Relaxed structures from a DFT study of these cases:
- Ru on Ti's site in TiSi2 (Fddd)
- Ru on Si's site in TiSi2 (Fddd)

They can include metastable forms and reference structures, such as a clean host or a free molecule. Learned potentials proposed many of the starting structures, and made any amorphous part.

A periodic cell (RuSi128Ti63), relaxed in r2SCAN:
192
Lattice="9.5576 8.2293 8.5228 -9.5576 -8.2293 8.5228 9.5576 -8.2293 -8.5228" pbc="T T T"
Si 8.365 -8.944 -6.395
Si 4.777 -11.006 -4.253
Si 7.169 -9.562 -4.262
Ti 9.558 -8.223 -4.261
Si 7.168 -6.888 -4.269
Si 4.787 -5.448 -4.265
Si 9.562 -5.431 -4.256
Ti 11.947 -4.13 -4.251
Si 3.584 -13.065 -2.125
Ti 3.572 -10.28 -2.12
Si 5.973 -8.946 -2.137
Si 3.589 -7.504 -2.141
Si 8.364 -7.504 -2.131
Ti 5.978 -6.171 -2.133
Ti 10.756 -6.169 -2.132
Si 3.59 -4.83 -2.136
Si 8.363 -4.836 -2.136
Si 13.146 -4.84 -2.121
Si 5.982 -3.391 -2.138
Si 10.758 -3.386 -2.133
Si 2.385 -13.661 -0.005
Ti 4.757 -12.326 0.017
Si 2.385 -11.041 0.033
Si 4.775 -9.572 -0.007
Si 0.004 -9.533 0.033
Ti 2.389 -8.214 -0.01
Ti 7.163 -8.227 -0.003
Si 0.004 -6.913 -0.005
Si 4.777 -6.884 -0.008
Si 9.558 -6.894 -0.001
Si 11.947 -5.455 0.002
Si 2.394 -5.443 -0.008
Si 7.17 -5.447 -0.002
Ti 0.001 -4.121 0
Ti 4.781 -4.11 -0.006
Ti 9.559 -4.114 -0.002
Si 2.391 -2.774 -0.001
Si 7.17 -2.776 -0.008
Si 11.953 -2.782 0.003
Si 4.778 -1.333 0
Si 9.552 -1.333 0.003
Si 14.334 -1.338 -0.008
Ti 7.165 0.002 0.005
Ti 11.946 -0.001 -0.002
Ti 16.723 -0.005 -0.006
Ti -1.186 -14.394 2.125
Si 1.195 -13.08 2.131
Si -1.214 -11.648 2.104
Ru 1.195 -10.287 2.131
Ti 5.959 -10.287 2.131
Si 3.604 -8.926 2.104
Si 8.357 -8.95 2.129
Si 1.195 -7.493 2.131
Si 5.971 -7.503 2.129
Ti -1.186 -6.18 2.136
Ti 3.575 -6.18 2.125
Ti 8.36 -6.173 2.129
Si 1.195 -4.828 2.131
Si 5.97 -4.84 2.125
Si 10.752 -4.832 2.131
Si -1.193 -3.4 2.134
Si 3.582 -3.4 2.128
Si 8.363 -3.395 2.129
Si 13.142 -3.395 2.133
Ti 1.195 -2.057 2.131
Ti 5.975 -2.057 2.131
Ti 10.752 -2.057 2.131
Ti 15.53 -2.057 2.131
Si 3.582 -0.715 2.134
Si 8.363 -0.719 2.133
Si 13.142 -0.719 2.129
Si 1.195 0.714 2.131
Si 5.97 0.725 2.136
Si 10.752 0.718 2.131
Si 15.534 0.725 2.125
Ti 8.36 2.058 2.132
Si 3.604 -11.648 2.158
Si -1.214 -8.926 2.158
Ti -2.368 -12.326 4.245
Si 0.004 -11.041 4.228
Si 2.385 -9.533 4.228
Ti 4.757 -8.247 4.245
Si 4.775 -11.001 4.268
Si -2.386 -9.572 4.268
Si 7.167 -9.568 4.256
Ti -4.774 -8.227 4.264
Ti 0 -8.214 4.272
Si -2.387 -6.884 4.27
Si 2.385 -6.913 4.267
Si 7.16 -6.896 4.258
Si 4.779 -5.456 4.254
Si 9.558 -5.455 4.26
Si -4.78 -5.447 4.263
Si -0.005 -5.443 4.269
Ti -2.392 -4.11 4.267
Ti 2.389 -4.121 4.262
Ti 7.165 -4.117 4.256
Ti 11.946 -4.114 4.263
Si -0.001 -2.774 4.262
Si 4.778 -2.782 4.261
Si 9.552 -2.782 4.258
Si 2.391 -1.34 4.262
Si 7.17 -1.338 4.27
Si 11.953 -1.333 4.258
Ti 4.781 -0.005 4.267
Ti 9.559 -0.001 4.263
Ti 14.34 0.002 4.256
Si 2.394 1.328 4.269
Si 7.17 1.332 4.263
Si 11.947 1.34 4.26
Si 4.777 2.769 4.27
Si 9.558 2.779 4.263
Ti 7.163 4.112 4.264
Ti -5.971 -10.285 6.39
Ti -1.183 -10.28 6.381
Ti 3.572 -10.293 6.381
Si 1.189 -8.958 6.39
Si 5.965 -8.953 6.384
Si -3.584 -8.946 6.399
Si -5.974 -7.504 6.392
Si -1.199 -7.504 6.402
Si 3.584 -7.508 6.387
Si 8.357 -7.514 6.387
Ti -3.589 -6.171 6.394
Ti 1.191 -6.175 6.391
Ti 5.969 -6.173 6.39
Ti 10.748 -6.169 6.393
Si -1.2 -4.83 6.397
Si 3.583 -4.84 6.392
Si 8.358 -4.84 6.382
Si -3.593 -3.391 6.4
Si 1.196 -3.393 6.394
Si 5.974 -3.398 6.386
Si 10.747 -3.386 6.394
Ti -1.198 -2.056 6.394
Ti 3.587 -2.059 6.394
Ti 8.375 -2.064 6.403
Si 1.193 -0.721 6.394
Si 5.982 -0.724 6.4
Si 10.758 -0.729 6.394
Si 3.59 0.715 6.397
Si 8.363 0.721 6.397
Ti 5.978 2.057 6.394
Ti 10.756 2.054 6.393
Si 8.364 3.389 6.392
Si 5.973 4.832 6.399
Si 10.751 4.836 6.39
Ti 8.36 6.17 6.39
Ti -7.169 -8.223 8.522
Si -4.778 -6.888 8.53
Si 0 -6.889 8.525
Si 4.777 -6.897 8.521
Si 9.553 -6.901 8.515
Si 2.389 -5.45 8.521
Si 7.17 -5.46 8.515
Si -2.397 -5.448 8.527
Ti -0.001 -4.113 8.525
Ti 4.784 -4.117 8.52
Ti 9.558 -4.13 8.512
Si -2.39 -2.776 8.528
Si 2.391 -2.779 8.524
Si 7.172 -2.771 8.516
Si -0.001 -1.335 8.524
Si 4.78 -1.339 8.528
Ti 2.391 -0.001 8.525
Ti 7.19 -0.018 8.54
Si 4.787 1.333 8.527
Si 7.168 2.773 8.53
Ti 4.782 4.112 8.528
Si 7.169 5.447 8.523
Si 9.556 6.889 8.522
Ti -5.983 -6.164 10.659
Ti 3.587 -6.171 10.652
Si -3.587 -4.841 10.655
Si 1.195 -4.836 10.654
Si 5.976 -4.841 10.652
Si -1.2 -3.394 10.655
Si 3.589 -3.394 10.652
Ti 1.195 -2.057 10.654
Ti 5.988 -2.057 10.654
Si 3.589 -0.72 10.655
Si 1.195 0.721 10.654
Si 5.976 0.726 10.655
Ti 3.586 2.057 10.655
Si 5.977 3.389 10.659
Ti 2.391 -4.113 12.782
Si -0.001 -2.779 12.783
Si 4.78 -2.776 12.779
Si 2.391 -1.335 12.783
Ti -0.001 -0.001 12.782
Si 2.389 1.336 12.786
Si 1.196 -0.721 14.913

A periodic cell (RuSi127Ti64), relaxed in r2SCAN:
192
Lattice="9.5576 8.2293 8.5228 -9.5576 -8.2293 8.5228 9.5576 -8.2293 -8.5228" pbc="T T T"
Si 8.375 -8.92 -6.386
Ti 8.363 -6.191 -6.382
Si 7.16 -9.568 -4.257
Ti 4.776 -8.228 -4.26
Ti 7.163 -4.114 -4.256
Ti 9.521 -8.209 -4.188
Si 7.152 -6.895 -4.247
Si 9.556 -5.45 -4.249
Si 3.589 -13.055 -2.136
Ti 3.583 -10.286 -2.13
Si 5.963 -8.945 -2.12
Si 3.58 -7.505 -2.127
Si 8.341 -7.492 -2.086
Ti 5.966 -6.164 -2.124
Ti 10.743 -6.174 -2.116
Si 3.583 -4.829 -2.131
Si 8.358 -4.826 -2.125
Si 13.131 -4.84 -2.138
Si 5.973 -3.389 -2.126
Si 10.751 -3.397 -2.131
Ti 8.364 -2.057 -2.131
Ti 13.14 -2.06 -2.135
Si 0.068 -15.114 0.038
Si 2.391 -13.679 -0.012
Ti 0.006 -12.347 0.012
Si 2.387 -11.01 0
Si 0.002 -9.568 0.002
Si 4.774 -9.57 0.004
Ti 2.388 -8.235 0.001
Ti 7.161 -8.234 0.014
Si 0.002 -6.893 -0.001
Si 4.778 -6.9 0.005
Si 9.556 -6.891 0.014
Si 2.394 -5.453 0
Si 7.168 -5.452 0.006
Si 11.946 -5.449 0.004
Ti -0.001 -4.105 0.002
Ti 4.782 -4.118 0.001
Ti 9.555 -4.115 0.003
Si 2.41 -2.791 -0.02
Si 7.171 -2.777 0.005
Si 11.943 -2.777 -0.002
Si 0.016 -1.304 0.004
Si 4.787 -1.339 -0.005
Si 9.559 -1.336 -0.001
Si 14.331 -1.339 -0.001
Ti 11.947 0 0
Ti 16.726 -0.005 -0.003
Si 1.195 -13.238 2.131
Si -1.185 -11.638 2.138
Si 3.575 -11.638 2.123
Ti 1.195 -10.293 2.131
Ti 5.971 -10.29 2.133
Si -1.192 -8.953 2.128
Si 3.582 -8.953 2.134
Si 8.362 -8.95 2.136
Si 1.195 -7.513 2.131
Si 5.973 -7.505 2.139
Ti -1.195 -6.174 2.128
Ti 3.584 -6.174 2.133
Ti 8.361 -6.171 2.135
Si 1.195 -4.868 2.131
Si 5.977 -4.836 2.134
Si 10.752 -4.833 2.131
Si -1.215 -3.377 2.13
Si 3.604 -3.377 2.131
Si 8.364 -3.394 2.135
Si 13.14 -3.394 2.126
Ti 1.195 -2.112 2.131
Ti 5.971 -2.051 2.134
Ti 10.752 -2.054 2.131
Ti 15.534 -2.051 2.127
Si 3.572 -0.69 2.125
Si 8.365 -0.72 2.13
Si 13.139 -0.72 2.131
Ru 1.195 0.419 2.131
Si 5.976 0.718 2.127
Si 10.752 0.722 2.131
Si 15.529 0.718 2.135
Ti 3.584 2.038 2.12
Ti 13.138 2.059 2.131
Ti 2.383 -12.347 4.25
Si 2.322 1.345 4.223
Si -4.775 -11.011 4.258
Si 0.003 -11.01 4.262
Si 4.773 -11.01 4.256
Si -2.384 -9.57 4.258
Si 2.387 -9.568 4.259
Si 7.167 -9.567 4.264
Ti 0.001 -8.235 4.26
Ti 4.776 -8.227 4.264
Ti 9.555 -8.227 4.257
Si -2.388 -6.9 4.256
Si 2.388 -6.893 4.263
Si 7.173 -6.895 4.269
Si -0.005 -5.453 4.262
Si 4.781 -5.449 4.264
Si 9.559 -5.449 4.258
Ti -2.393 -4.118 4.26
Ti 2.39 -4.105 4.259
Ti 7.171 -4.116 4.268
Ti 11.95 -4.115 4.258
Si -0.021 -2.791 4.282
Si 4.792 -2.784 4.269
Si 9.561 -2.777 4.264
Si 14.333 -2.777 4.257
Si 2.374 -1.304 4.258
Si 7.174 -1.339 4.262
Si 11.946 -1.336 4.262
Ti 4.779 -0.005 4.264
Ti 9.558 0 4.261
Si 7.169 1.338 4.257
Si 11.944 1.338 4.263
Si 4.773 2.773 4.254
Si 9.557 2.779 4.262
Si 14.33 2.778 4.263
Ti 7.165 4.112 4.259
Si -5.951 -7.492 6.347
Ti -5.971 -10.278 6.381
Si -3.574 -8.945 6.382
Si 1.197 -8.95 6.392
Si 5.972 -8.949 6.393
Si -1.191 -7.505 6.389
Si 3.585 -7.508 6.395
Si 8.379 -7.498 6.399
Ti -3.576 -6.164 6.386
Ti 1.196 -6.168 6.391
Ti 5.977 -6.173 6.398
Ti 10.761 -6.174 6.378
Si -1.194 -4.829 6.393
Si 3.584 -4.833 6.393
Si 8.374 -4.84 6.4
Si -3.584 -3.389 6.387
Si 1.198 -3.388 6.394
Si 5.977 -3.396 6.396
Si 10.754 -3.397 6.392
Ti 3.583 -2.051 6.388
Ti 8.365 -2.06 6.396
Ti -1.198 -2.049 6.404
Si 1.199 -0.718 6.415
Si 5.975 -0.719 6.391
Si 10.75 -0.72 6.393
Si 3.568 0.731 6.385
Si 8.362 0.722 6.39
Ti 5.97 2.056 6.387
Ti 10.751 2.061 6.394
Si 8.363 3.397 6.392
Si 5.97 4.833 6.388
Si 10.749 4.842 6.391
Ti -7.132 -8.209 8.45
Ti -2.386 -8.228 8.521
Si -4.763 -6.895 8.509
Si 0.003 -6.891 8.521
Si 4.778 -6.891 8.527
Si -2.383 -5.451 8.521
Si 7.174 -5.456 8.53
Si 2.39 -5.45 8.522
Ti -4.773 -4.114 8.518
Ti 0.001 -4.109 8.523
Ti 4.782 -4.117 8.525
Si -2.393 -2.782 8.526
Si 2.395 -2.775 8.525
Si 7.174 -2.78 8.528
Si -0.002 -1.335 8.534
Si 4.78 -1.338 8.52
Ti 2.392 0.003 8.527
Ti 7.171 0.002 8.521
Si 4.774 1.334 8.515
Si 7.166 2.78 8.52
Ti 4.776 4.113 8.516
Si 7.155 5.446 8.515
Si 3.585 -0.721 10.648
Si 5.974 0.724 10.645
Ti 3.586 2.058 10.649
Ti -1.191 -6.17 10.653
Si -3.584 -4.839 10.65
Si 1.195 -4.835 10.654
Si 5.973 -4.839 10.657
Si -1.197 -3.396 10.653
Si 3.587 -3.396 10.654
Ti 1.195 -2.059 10.654
Ti 5.976 -2.061 10.651
Si 1.195 0.717 10.654
Si 5.97 3.393 10.651
Ti 2.388 -4.109 12.784
Si -0.005 -2.775 12.782
Si 2.391 -1.335 12.773
Ti 4.786 -0.005 12.77
Si 2.391 1.339 12.77
Si 4.779 2.777 12.778
Ti -1.193 -2.051 14.919
Si 1.19 -0.718 14.892
